Relaxed structures from a DFT study of these cases:
- N in place of one Ta atom 1.3 Å below the Al-terminated Al3Ta(110) surface
- N in place of one Ta atom 4.0 Å below the Al-terminated Al3Ta(110) surface

They can include metastable forms, forms that only their symmetry keeps from distorting, and reference structures, such as a clean host or a free molecule. Many lattices were held, and may come from another functional. Learned potentials proposed many of the starting structures, and made any amorphous part.

A slab (42 Al, 1 N and 11 Ta atoms), relaxed in rev-vdW-DF2 with the first 18 atoms held:
54
Lattice="8.5481 0 0 -4.2741 8.1571 0 0 0 24.4" pbc="T T F"
Al 2.137 1.359 5.5
Al 6.411 1.359 5.5
Al -2.137 4.079 5.5
Al 2.137 4.079 5.5
Al -2.137 6.798 5.5
Al 2.137 6.798 5.5
Ta 0 0 6.859
Al 4.274 0 6.859
Al 0 2.719 6.859
Ta 4.274 2.719 6.859
Ta 0 5.438 6.859
Al 4.274 5.438 6.859
Al 2.137 1.359 8.219
Al 6.411 1.359 8.219
Al -2.137 4.079 8.219
Al 2.137 4.079 8.219
Al -2.137 6.798 8.219
Al 2.137 6.798 8.219
Ta 4.274 0.006 9.599
Ta 0 2.707 9.598
Al 4.274 2.728 9.568
Al 0 5.435 9.595
Ta 4.274 5.438 9.627
Al 4.274 8.147 9.594
Al 2.131 1.362 10.939
Al 6.417 1.362 10.939
Al 2.142 4.086 10.932
Al 6.406 4.086 10.933
Al -2.15 6.791 10.96
Al 2.15 6.79 10.96
Ta 4.274 2.734 12.242
Al 4.274 0.006 12.291
Al 0 2.726 12.315
Ta 0 5.449 12.319
Ta 4.274 8.15 12.303
Al 4.274 5.435 12.525
Al 2.127 1.366 13.631
Al 6.421 1.366 13.632
Al -2.111 4.062 13.615
Al 2.112 4.062 13.614
Al -2.144 6.819 13.699
Al 2.144 6.819 13.698
Ta 4.274 0.012 14.959
Al 4.274 2.685 14.985
Ta 0 2.778 15.023
Al 4.274 8.106 15.24
Al 0 5.487 15.26
Al 2.089 1.428 16.262
Al 6.459 1.428 16.262
N 4.273 3.962 16.315
Al 2.481 4.383 16.402
Al 6.065 4.385 16.402
Al -1.992 6.954 16.461
Al 1.992 6.954 16.462

A slab (42 Al, 1 N and 11 Ta atoms), relaxed in rev-vdW-DF2 with the first 18 atoms held:
54
Lattice="8.5481 0 0 -4.2741 8.1571 0 0 0 24.4" pbc="T T F"
Al 2.137 1.359 5.5
Al 6.411 1.359 5.5
Al -2.137 4.079 5.5
Al 2.137 4.079 5.5
Al -2.137 6.798 5.5
Al 2.137 6.798 5.5
Ta 0 0 6.859
Al 4.274 0 6.859
Al 0 2.719 6.859
Ta 4.274 2.719 6.859
Ta 0 5.438 6.859
Al 4.274 5.438 6.859
Al 2.137 1.359 8.219
Al 6.411 1.359 8.219
Al -2.137 4.079 8.219
Al 2.137 4.079 8.219
Al -2.137 6.798 8.219
Al 2.137 6.798 8.219
Ta 4.29 0 9.6
Ta 0.003 2.709 9.609
Al 4.284 2.722 9.591
Al 0.01 5.435 9.591
Ta 4.277 5.448 9.609
Al 8.507 0 9.687
Al 2.116 1.338 10.947
Al 6.404 1.37 10.927
Al -2.145 4.1 10.944
Al 2.129 4.057 10.944
Al -2.157 6.819 10.947
Al 2.13 6.787 10.927
N 1.633 0 12.302
Al 4.236 0 12.303
Al -0.048 2.612 12.319
Ta 4.283 2.72 12.302
Ta 0.009 5.437 12.302
Al 4.226 5.545 12.319
Al 2.121 1.344 13.622
Al 2.121 4.056 13.613
Al 6.395 4.101 13.613
Al -2.153 6.813 13.622
Al 6.412 1.368 13.65
Al 2.138 6.789 13.65
Ta 4.299 0 15.006
Ta -0.003 2.731 15.035
Ta 4.272 5.426 15.035
Al 4.286 2.712 15.194
Al 0.012 5.445 15.194
Al 8.514 0 15.286
Al -2.131 4.089 16.246
Al 2.143 4.068 16.246
Al 2.137 1.334 16.259
Al 6.412 1.366 16.294
Al -2.137 6.823 16.259
Al 2.138 6.791 16.294

A slab (42 Al, 1 N and 11 Ta atoms), relaxed in rev-vdW-DF2 with the first 18 atoms held:
54
Lattice="8.5481 0 0 -4.2741 8.1571 0 0 0 24.4" pbc="T T F"
Al 2.137 1.359 5.5
Al 6.411 1.359 5.5
Al -2.137 4.079 5.5
Al 2.137 4.079 5.5
Al -2.137 6.798 5.5
Al 2.137 6.798 5.5
Ta 0 0 6.859
Al 4.274 0 6.859
Al 0 2.719 6.859
Ta 4.274 2.719 6.859
Ta 0 5.438 6.859
Al 4.274 5.438 6.859
Al 2.137 1.359 8.219
Al 6.411 1.359 8.219
Al -2.137 4.079 8.219
Al 2.137 4.079 8.219
Al -2.137 6.798 8.219
Al 2.137 6.798 8.219
Ta 4.287 0.003 9.611
Ta 0 2.688 9.617
Al 4.269 2.745 9.601
Al 0.022 5.405 9.578
Ta 4.28 5.47 9.618
Al 4.244 8.152 9.663
Al 6.398 1.382 10.917
Al -2.033 6.779 10.907
Al 2.094 6.751 10.905
Al 2.102 1.286 10.964
Al 2.164 4.054 10.953
Al 6.364 4.105 10.955
Al -0.048 2.603 12.322
Ta 4.245 2.662 12.3
Ta 0.023 5.387 12.299
Al 4.316 6.472 12.338
N -2.867 7.921 12.333
Al 0.114 8.127 12.31
Al 2.067 1.253 13.604
Al 2.16 4.042 13.6
Al 6.34 4.102 13.589
Al 6.407 1.374 13.668
Al -1.987 6.749 13.687
Al 2.079 6.735 13.703
Ta 4.292 0.007 15.006
Ta -0.013 2.719 15.029
Ta 4.268 5.452 15.027
Al 4.268 2.733 15.152
Al 0.013 5.426 15.236
Al 8.507 -0.001 15.35
Al 2.146 4.076 16.239
Al 6.398 4.09 16.229
Al 2.14 1.35 16.252
Al 6.391 1.372 16.302
Al -2.155 6.828 16.296
Al 2.127 6.794 16.334
